Relaxed surfaces of Hf2Al3Zn3 (P4mm)

Miller indices refer to the conventional cell with roughly a = 4.0 Å, c = 8.0 Å. A slab's termination, or an adsorbate's site, needn't be the most stable one. Unless it was free, the lattice is the bulk crystal's, which may come from another functional.

A (112) slab (15 Al, 10 Hf and 15 Zn atoms), relaxed in r2SCAN with the first 8 atoms held:
40
Lattice="5.6982 0 0 0 9.8322 0 0 0 24.3634" pbc="T T F"
Al 0 4.811 12.144
Zn 2.849 0.002 12.22
Zn 1.425 2.405 12.181
Zn 4.274 2.405 12.181
Hf 2.849 4.896 12.204
Al 1.425 7.36 12.209
Al 4.274 7.36 12.209
Hf 0 9.791 12.189
Al 1.399 0.739 7.318
Al 4.299 0.739 7.318
Al 0 8.128 7.352
Zn 1.466 5.648 7.548
Zn 4.232 5.648 7.548
Hf 0 3.183 7.644
Zn 2.849 3.384 7.552
Hf 2.849 8.182 7.686
Hf 2.849 1.602 9.769
Zn 0 1.606 9.9
Zn 1.424 4.046 9.88
Zn 4.274 4.046 9.88
Hf 0 6.537 9.882
Al 2.849 6.463 9.85
Al 1.393 9.018 9.873
Al 4.305 9.018 9.873
Zn 1.394 0.787 14.506
Zn 4.305 0.787 14.506
Al 2.849 3.224 14.491
Hf 0 3.255 14.501
Al 1.431 5.683 14.526
Al 4.267 5.683 14.526
Zn 0 8.147 14.49
Hf 2.849 8.144 14.585
Hf 2.849 1.628 16.738
Zn 2.849 6.368 16.849
Hf 0 6.492 16.759
Zn 1.3 9.061 16.784
Zn 4.398 9.061 16.784
Al 0 1.616 17.019
Al 1.436 4.056 17.036
Al 4.263 4.056 17.036

A (001) slab (6 Al, 4 Hf and 6 Zn atoms), relaxed in r2SCAN with the first 8 atoms held:
16
Lattice="4.0292 0 0 0 4.0292 0 0 0 29.0859" pbc="T T F"
Hf 0 0 11.585
Zn 2.015 2.015 11.638
Zn 2.015 0 13.573
Zn 0 2.015 13.573
Al 2.015 2.015 15.513
Hf 0 0 15.617
Al 2.015 0 17.628
Al 0 2.015 17.628
Al 2.015 2.015 7.503
Hf 0 0 7.677
Al 2.015 0 9.622
Al 0 2.015 9.622
Hf 0 0 19.607
Zn 2.015 2.015 19.604
Zn 2.015 0 21.449
Zn 0 2.015 21.449

A (100) slab (9 Al, 6 Hf and 9 Zn atoms), relaxed in r2SCAN with the first 8 atoms held:
24
Lattice="4.0292 0 0 0 8.0127 0 0 0 25.073" pbc="T T F"
Hf 0 0.021 11.529
Al 2.015 2.032 11.529
Hf 0 4.001 11.529
Zn 2.015 5.99 11.529
Al 0 2.032 13.544
Zn 2.015 4.054 13.544
Zn 0 5.99 13.544
Al 2.015 7.929 13.544
Al 2.015 2.005 7.45
Hf 0 4.039 7.511
Hf 0 7.982 7.551
Zn 2.015 5.994 7.66
Al 0 2.029 9.482
Zn 2.015 4.007 9.492
Zn 0 5.989 9.525
Al 2.015 7.97 9.514
Hf 0 0.049 15.531
Al 2.015 2.013 15.531
Hf 0 3.988 15.558
Zn 2.015 6.013 15.607
Zn 0 6.032 17.383
Zn 2.015 3.92 17.466
Al 2.015 0.149 17.56
Al 0 2.016 17.639

A (312) slab (27 Al, 18 Hf and 27 Zn atoms), relaxed in r2SCAN with the first 24 atoms held:
72
Lattice="9.8322 0 0 3.2275 10.896 0 0 0 24.7535" pbc="T T F"
Al 1.719 1.042 11.143
Hf 6.571 1.003 11.166
Zn 2.474 3.734 11.162
Al 7.35 3.711 11.177
Zn 3.226 6.425 11.182
Hf 8.164 6.438 11.174
Al 4.048 9.159 11.177
Zn 9.004 9.182 11.162
Al 9.002 1.731 12.391
Zn 4.125 1.755 12.376
Hf 4.92 4.472 12.381
Al 9.9 4.511 12.357
Al 5.699 7.18 12.391
Zn 10.655 7.203 12.376
Hf 6.513 9.907 12.389
Zn 11.407 9.894 12.397
Hf 1.634 2.48 13.603
Zn 6.528 2.467 13.611
Zn 2.474 5.224 13.59
Al 7.35 5.2 13.605
Hf 3.269 7.941 13.595
Al 8.249 7.98 13.571
Al 4.048 10.648 13.605
Zn 9.004 10.672 13.59
Al 5.891 4.174 7.511
Al 9.913 1.435 7.622
Al 12.271 9.795 7.611
Hf 4.792 1.554 7.651
Zn 10.751 4.272 7.709
Zn 11.407 6.787 7.709
Hf 6.491 6.966 7.651
Zn 7.561 9.642 7.776
Al 7.389 2.188 8.56
Al 8.259 4.994 8.586
Al 4.012 7.698 8.577
Zn 9.037 7.655 8.632
Zn 9.86 10.464 8.568
Zn 2.395 2.274 8.67
Hf 3.392 4.926 8.688
Hf 4.958 10.387 8.777
Hf 11.453 8.451 9.944
Zn 4.119 0.316 10.016
Al 9.031 0.251 9.989
Zn 4.914 2.973 9.996
Hf 9.778 2.981 9.984
Al 5.727 5.677 9.973
Zn 10.68 5.712 10.045
Al 6.573 8.44 9.98
Zn 4.118 3.201 14.739
Zn 10.628 8.679 14.718
Al 3.336 0.521 14.779
Hf 8.233 0.515 14.782
Al 8.985 3.234 14.794
Hf 9.821 5.93 14.813
Zn 4.923 5.991 14.758
Al 5.706 8.682 14.807
Zn 5.781 1.245 16.044
Hf 6.465 4.036 16.045
Hf 8.099 9.425 16.031
Zn 3.258 9.412 16.144
Al 0.805 1.26 16.198
Al 1.597 3.972 16.169
Al 7.455 6.694 16.195
Zn 2.413 6.778 16.166
Zn 3.914 4.8 16.958
Zn 10.619 10.122 17.031
Hf 3.375 2.003 17.111
Zn 8.115 2.042 17.076
Hf 4.975 7.4 17.138
Al 9.927 7.575 17.134
Al 8.944 4.6 17.21
Al 5.589 10.198 17.234

A (223) slab (27 Al, 18 Hf and 27 Zn atoms), relaxed in r2SCAN with the first 28 atoms held:
72
Lattice="5.6982 0 0 2.8491 18.1622 0 0 0 26.0173" pbc="T T F"
Al 2.849 14.066 10.927
Hf 5.698 14.159 10.976
Zn 4.274 11.685 11.271
Zn 7.123 11.685 11.271
Hf 2.849 9.26 11.592
Zn 5.698 9.306 11.617
Al 1.425 6.852 11.922
Al 4.274 6.852 11.922
Al 2.849 4.315 12.183
Hf 5.698 4.407 12.233
Zn 1.425 1.933 12.528
Zn 4.274 1.933 12.528
Hf 5.698 17.67 12.849
Zn 2.849 17.717 12.874
Al 4.274 15.262 13.179
Al 7.123 15.262 13.179
Al 5.698 12.726 13.44
Hf 2.849 12.818 13.49
Zn 4.274 10.344 13.785
Zn 7.123 10.344 13.785
Hf 5.698 7.919 14.106
Zn 2.849 7.966 14.131
Al 1.425 5.511 14.436
Al 4.274 5.511 14.436
Al 5.698 2.974 14.697
Hf 2.849 3.066 14.747
Zn 1.425 0.592 15.042
Zn 4.274 0.592 15.042
Zn 1.375 4.436 7.706
Zn 4.321 4.437 7.703
Zn 5.698 2.183 7.795
Hf 2.848 2.13 7.917
Al 4.294 17.837 7.932
Al 7.102 17.837 7.932
Al 5.699 15.421 8.262
Hf 2.85 15.511 8.577
Zn 4.215 12.978 8.77
Zn 7.181 12.979 8.767
Zn 2.848 10.689 9.077
Hf 5.697 10.58 9.155
Al 1.411 8.151 9.258
Al 4.288 8.151 9.258
Al 5.698 5.768 9.544
Hf 2.849 5.716 9.754
Zn 1.426 3.223 10.09
Zn 4.274 3.224 10.088
Hf 5.699 0.808 10.287
Zn 2.849 0.818 10.36
Al 4.303 16.602 10.652
Al 7.094 16.602 10.653
Zn 5.698 16.323 15.348
Hf 2.849 16.323 15.437
Al 4.261 13.883 15.694
Al 7.136 13.883 15.694
Hf 5.698 11.486 15.931
Al 2.849 11.405 15.956
Zn 4.348 8.98 16.395
Zn 7.048 8.98 16.396
Hf 2.849 6.625 16.592
Zn 5.698 6.525 16.674
Al 1.401 4.203 17.129
Al 4.296 4.203 17.128
Hf 5.697 1.746 17.159
Al 2.848 1.771 17.455
Zn 4.396 17.524 17.498
Zn 6.998 17.525 17.498
Hf 5.699 14.957 17.808
Zn 2.851 14.843 17.912
Al 4.258 12.564 18.344
Al 7.139 12.564 18.344
Hf 2.849 10.092 18.403
Al 5.698 10.168 18.58

A (113) slab (18 Al, 12 Hf and 18 Zn atoms), relaxed in r2SCAN with the first 19 atoms held:
48
Lattice="5.6982 0 0 2.8491 11.7157 0 0 0 26.2507" pbc="T T F"
Zn 1.425 3.057 10.957
Zn 4.274 3.057 10.957
Al 2.849 5.423 11.397
Hf 5.698 5.495 11.473
Al 4.274 7.909 11.966
Al 7.123 7.909 11.966
Hf 2.849 10.295 12.428
Zn 5.698 10.331 12.467
Zn 1.425 0.979 12.905
Zn 4.274 0.979 12.905
Al 5.698 3.345 13.346
Hf 2.849 3.416 13.422
Al 1.425 5.831 13.915
Al 4.274 5.831 13.915
Hf 5.698 8.217 14.377
Zn 2.849 8.253 14.416
Zn 4.274 10.616 14.854
Zn 7.123 10.616 14.854
Al 2.849 1.266 15.294
Al 2.85 9.722 7.473
Hf 5.699 9.631 7.704
Al 1.398 0.344 7.902
Al 4.301 0.343 7.902
Zn 2.849 2.825 8.543
Hf 5.698 2.694 8.599
Zn 1.492 5.071 9.001
Zn 4.207 5.072 8.999
Al 5.699 7.407 9.353
Hf 2.849 7.603 9.526
Al 4.245 10.011 10.011
Al 7.152 10.01 10.011
Hf 2.85 0.666 10.437
Zn 5.699 0.664 10.5
Hf 5.698 1.32 15.327
Al 1.433 3.686 15.853
Al 4.267 3.686 15.852
Zn 5.701 6.086 16.217
Hf 2.851 6.088 16.327
Zn 4.226 8.589 16.932
Zn 7.149 8.58 16.946
Hf 5.693 10.983 17.21
Al 2.844 10.913 17.444
Al 1.435 1.607 17.971
Al 4.258 1.606 17.97
Zn 2.849 3.923 18.231
Hf 5.697 4.07 18.207
Zn 4.416 6.526 18.58
Zn 7.006 6.508 18.59

A (214) slab (24 Al, 16 Hf and 24 Zn atoms), relaxed in r2SCAN with the first 24 atoms held:
64
Lattice="9.0096 0 0 3.6038 10.7774 0 0 0 25.1226" pbc="T T F"
Al 2.703 2.104 10.924
Hf 3.604 4.804 10.919
Zn 4.505 7.529 10.892
Hf 5.406 10.213 10.901
Al 6.307 5.485 11.519
Al 5.406 2.707 11.594
Zn 7.208 8.132 11.562
Zn 8.109 10.776 11.607
Hf 7.208 0.64 12.241
Zn 9.911 8.734 12.231
Al 8.109 3.309 12.264
Hf 9.01 6.01 12.259
Zn 0.901 1.203 12.946
Al 1.802 3.912 12.934
Al 2.703 6.69 12.859
Zn 3.604 9.337 12.901
Hf 3.604 1.846 13.581
Al 4.505 4.515 13.604
Hf 5.406 7.215 13.598
Zn 6.307 9.939 13.571
Al 8.109 7.895 14.198
Zn 9.01 10.542 14.241
Zn 6.307 2.409 14.286
Al 7.208 5.117 14.273
Al 8.186 1.796 7.628
Zn 9.091 4.516 7.719
Al 10.944 9.912 7.663
Zn 10.007 7.002 7.816
Al 4.55 10.491 8.039
Zn 2.73 5.099 8.123
Hf 3.592 7.815 8.307
Hf 1.792 2.412 8.36
Al 3.645 0.313 8.737
Al 4.528 3.03 8.723
Zn 5.421 5.738 8.829
Zn 6.309 8.335 8.883
Zn 7.969 6.345 9.282
Al 6.264 0.918 9.385
Hf 7.204 3.589 9.634
Hf 9.028 8.992 9.57
Al 9.915 4.276 10.24
Al 8.989 1.47 10.254
Zn 10.854 6.957 10.321
Zn 11.709 9.604 10.275
Zn 8.113 0.33 14.905
Hf 8.983 3.047 14.901
Al 9.906 5.738 14.943
Hf 10.829 8.417 14.888
Al 4.52 9.021 15.641
Zn 1.841 0.986 15.68
Zn 2.72 3.595 15.694
Al 3.64 6.355 15.698
Hf 5.416 4.257 16.219
Hf 7.197 9.633 16.207
Zn 4.571 1.53 16.297
Al 6.336 6.935 16.426
Zn 7.121 2.03 16.899
Zn 8.093 4.976 16.969
Al 9.883 10.267 17.022
Al 8.976 7.554 17.059
Hf 0.034 0.028 17.529
Hf 1.822 5.447 17.547
Zn 9.643 2.829 17.606
Al 11.619 8.176 17.723

A (212) slab (21 Al, 14 Hf and 21 Zn atoms), relaxed in r2SCAN with the first 24 atoms held:
56
Lattice="8.9687 0 0 -1.8101 8.8259 0 0 0 25.7094" pbc="T T F"
Al 0.005 0.001 10.807
Hf 1.765 2.201 10.793
Zn 3.541 4.405 10.787
Hf 5.367 6.619 10.803
Al 6.179 0.348 11.582
Al 8.069 2.575 11.628
Zn 0.907 4.785 11.636
Zn 2.636 6.979 11.608
Zn 3.541 0.726 12.43
Hf 5.367 2.94 12.447
Al 7.164 5.148 12.45
Hf -0.046 7.348 12.436
Al 4.369 5.495 13.226
Zn 0.907 1.106 13.279
Zn 2.636 3.3 13.252
Al 6.259 7.722 13.272
Al 7.164 1.469 14.093
Hf -0.046 3.67 14.079
Zn 1.731 5.873 14.073
Hf 3.557 8.087 14.09
Al 4.369 1.816 14.869
Al 6.259 4.043 14.915
Zn -0.903 6.253 14.923
Zn 0.826 8.447 14.895
Al -0.139 7.447 7.478
Hf 7.182 5.129 7.644
Hf 3.652 0.648 7.652
Zn 5.198 3.036 7.701
Al 0.879 1.106 8.192
Al 6.182 7.743 8.181
Zn 2.701 3.316 8.293
Zn 4.421 5.479 8.31
Al 0.05 3.636 9.032
Hf 1.717 5.921 9.095
Zn 3.611 8.018 9.085
Hf 7.139 1.486 9.164
Zn 4.437 1.798 10.02
Al 6.23 4.038 9.987
Al -0.903 6.28 9.983
Zn 0.864 8.451 10.002
Zn 1.771 2.226 15.625
Hf 3.571 4.426 15.707
Al 5.332 6.617 15.713
Hf 7.124 8.81 15.756
Zn 7.962 2.553 16.629
Al 6.256 0.35 16.747
Zn 0.867 4.741 16.659
Al 2.616 6.967 16.702
Hf 3.52 0.75 17.286
Hf 7.133 5.11 17.302
Zn 0.042 7.236 17.295
Al 5.382 2.877 17.536
Zn 0.863 1.343 17.981
Al 2.647 3.268 18.121
Zn 6.287 7.603 18.078
Al 4.546 5.507 18.179

A (223) slab (27 Al, 18 Hf and 27 Zn atoms), relaxed in r2SCAN with the first 28 atoms held:
72
Lattice="5.6982 0 0 2.8491 18.1622 0 0 0 25.9914" pbc="T T F"
Zn 4.274 13.026 10.95
Zn 7.123 13.026 10.95
Zn 2.849 10.647 11.296
Hf 5.698 10.6 11.271
Al 1.425 8.193 11.601
Al 4.274 8.193 11.601
Hf 2.849 5.748 11.912
Al 5.698 5.656 11.862
Zn 1.425 3.274 12.207
Zn 4.274 3.274 12.207
Hf 5.698 0.849 12.528
Zn 2.849 0.896 12.553
Al 4.274 16.603 12.858
Al 7.123 16.603 12.858
Al 2.849 14.066 13.119
Hf 5.698 14.159 13.169
Zn 4.274 11.685 13.464
Zn 7.123 11.685 13.464
Hf 2.849 9.26 13.785
Zn 5.698 9.306 13.81
Al 1.425 6.852 14.115
Al 4.274 6.852 14.115
Al 2.849 4.315 14.376
Hf 5.698 4.407 14.426
Zn 1.425 1.933 14.721
Zn 4.274 1.933 14.721
Hf 5.698 17.67 15.042
Zn 2.849 17.717 15.067
Zn 2.849 3.245 7.425
Al 1.377 1.038 7.629
Al 4.321 1.038 7.629
Hf 5.698 3.531 7.632
Al 2.849 16.772 7.949
Hf 5.698 16.874 8.271
Zn 4.334 14.325 8.446
Zn 7.062 14.325 8.446
Hf 2.849 11.91 8.83
Zn 5.698 12.035 8.769
Al 4.251 9.453 8.925
Al 7.145 9.453 8.925
Al 2.849 7.027 9.191
Hf 5.698 7.054 9.478
Zn 1.485 4.657 9.622
Zn 4.213 4.657 9.622
Hf 2.849 2.166 10.021
Zn 5.698 2.202 10.038
Al 4.241 17.949 10.337
Al 7.156 17.949 10.337
Al 5.698 15.426 10.633
Hf 2.849 15.492 10.655
Al 4.281 15.249 15.375
Al 7.116 15.249 15.375
Hf 2.849 12.842 15.652
Al 5.698 12.818 15.653
Zn 4.27 10.42 15.903
Zn 7.126 10.42 15.903
Hf 5.698 7.951 16.283
Zn 2.849 7.825 16.47
Hf 2.849 3.09 16.826
Al 1.438 5.52 16.801
Al 4.26 5.52 16.801
Al 5.698 3.09 17.133
Zn 1.33 0.704 17.179
Zn 4.368 0.704 17.179
Hf 2.849 16.331 17.497
Zn 5.698 16.244 17.583
Hf 5.698 11.485 18.076
Al 4.287 13.96 18.068
Al 7.11 13.96 18.068
Zn 1.503 9.183 18.265
Zn 4.195 9.183 18.265
Al 2.849 11.536 18.345

A (113) slab (18 Al, 12 Hf and 18 Zn atoms), relaxed in r2SCAN with the first 20 atoms held:
48
Lattice="5.6982 0 0 2.8491 11.7157 0 0 0 26.2534" pbc="T T F"
Hf 5.698 8.217 10.92
Zn 2.849 8.253 10.959
Zn 4.274 10.616 11.397
Zn 7.123 10.616 11.397
Al 2.849 1.266 11.838
Hf 5.698 1.337 11.914
Al 1.425 3.752 12.407
Al 4.274 3.752 12.407
Hf 2.849 6.138 12.869
Zn 5.698 6.174 12.908
Zn 4.274 8.537 13.346
Zn 7.123 8.537 13.346
Al 2.849 10.903 13.786
Hf 5.698 10.975 13.863
Al 1.425 1.674 14.355
Al 4.274 1.674 14.355
Hf 5.698 4.059 14.818
Zn 2.849 4.096 14.856
Zn 4.274 6.459 15.294
Zn 7.123 6.459 15.294
Zn 1.347 3.15 7.628
Zn 4.35 3.151 7.628
Al 2.849 5.539 7.833
Hf 5.698 5.491 8.149
Al 4.248 7.927 8.324
Al 7.148 7.927 8.324
Hf 2.85 10.28 9.042
Zn 5.698 10.385 8.997
Zn 1.447 0.969 9.282
Zn 4.254 0.97 9.278
Hf 2.849 3.444 10.013
Al 5.698 3.352 9.972
Al 1.456 5.866 10.459
Al 4.242 5.866 10.458
Hf 2.849 8.878 15.778
Al 5.698 8.865 15.762
Al 4.277 11.263 16.296
Al 7.119 11.263 16.296
Hf 2.849 1.899 16.819
Zn 5.699 2.028 16.792
Zn 1.51 4.445 17.246
Zn 4.188 4.445 17.245
Hf 5.698 6.848 17.648
Al 2.85 6.764 17.914
Al 4.279 9.18 18.395
Al 7.117 9.181 18.396
Hf 2.849 11.659 18.607
Zn 5.698 11.442 18.704

A (214) slab (24 Al, 16 Hf and 24 Zn atoms), relaxed in r2SCAN with the first 24 atoms held:
64
Lattice="9.0096 0 0 3.6038 10.7774 0 0 0 25.0926" pbc="T T F"
Al 6.307 5.485 10.806
Zn 7.208 8.132 10.849
Al 5.406 2.707 10.882
Zn 8.109 10.776 10.894
Hf 7.208 0.64 11.529
Hf 9.01 6.01 11.546
Zn 9.911 8.734 11.519
Al 8.109 3.309 11.551
Al 2.703 6.69 12.146
Zn 0.901 1.203 12.234
Al 1.802 3.912 12.221
Zn 3.604 9.337 12.189
Hf 3.604 1.846 12.868
Al 4.505 4.515 12.891
Hf 5.406 7.215 12.886
Zn 6.307 9.939 12.859
Al 8.109 7.895 13.486
Zn 9.01 10.542 13.528
Zn 6.307 2.409 13.574
Al 7.208 5.117 13.561
Zn 8.109 0.367 14.198
Hf 9.01 3.051 14.208
Al 9.911 5.72 14.231
Hf 10.811 8.42 14.226
Al 4.655 10.457 7.378
Zn 2.884 5.11 7.534
Hf 1.827 2.406 7.604
Hf 3.5 7.877 7.567
Al 4.559 3.013 8.031
Al 3.676 0.32 8.057
Zn 5.417 5.822 8.138
Zn 6.286 8.294 8.188
Al 6.308 0.916 8.718
Zn 8.027 6.367 8.804
Hf 7.188 3.609 8.943
Hf 9.036 9.021 8.895
Al 8.98 1.475 9.426
Al 9.895 4.337 9.368
Zn 10.776 6.917 9.442
Zn 11.698 9.641 9.472
Al 2.729 2.101 10.205
Zn 4.469 7.535 10.179
Hf 5.42 10.206 10.193
Hf 3.609 4.798 10.269
Zn 1.791 0.947 14.81
Zn 2.702 3.663 14.821
Al 4.498 9.057 14.82
Al 3.611 6.353 14.873
Hf 5.384 4.259 15.533
Hf 7.206 9.611 15.512
Zn 4.557 1.514 15.838
Al 6.36 6.907 15.82
Zn 7.114 2.069 16.143
Zn 8.111 4.893 16.244
Al 8.978 7.536 16.381
Al 9.853 10.242 16.379
Hf 8.964 0.046 16.778
Hf 10.827 5.454 16.812
Zn 0.964 2.745 16.92
Al 11.663 8.156 17.104
Al 2.581 0.746 17.391
Zn 3.488 3.324 17.373
Zn 4.391 6.083 17.429
Al 5.285 8.793 17.45

A (111) slab (12 Al, 8 Hf and 12 Zn atoms), relaxed in r2SCAN with the first 12 atoms held:
32
Lattice="5.6982 0 0 2.8491 8.5041 0 0 0 25.0618" pbc="T T F"
Al 1.425 0.483 10.867
Al 4.274 0.483 10.867
Al 5.698 6.517 11.5
Hf 2.849 6.615 11.535
Zn 1.425 4.212 12.193
Zn 4.274 4.212 12.193
Zn 2.849 1.911 12.887
Hf 5.698 1.861 12.869
Al 4.274 8.033 13.551
Al 7.123 8.033 13.551
Al 2.849 5.562 14.185
Hf 5.698 5.661 14.22
Zn 2.849 3.491 7.476
Hf 5.698 3.799 7.631
Al 1.376 1.341 8.024
Al 4.322 1.341 8.024
Al 2.849 7.495 8.653
Hf 5.698 7.564 8.935
Zn 4.212 5.21 9.425
Zn 7.184 5.21 9.425
Hf 2.849 2.804 10.194
Zn 5.698 2.801 10.197
Zn 1.416 3.296 14.802
Zn 4.282 3.296 14.802
Hf 2.849 0.925 15.543
Zn 5.698 0.812 15.753
Al 4.267 7.104 16.409
Al 7.129 7.104 16.409
Hf 2.849 4.672 16.791
Al 5.698 4.768 17.09
Zn 1.342 2.429 17.322
Zn 4.357 2.429 17.322
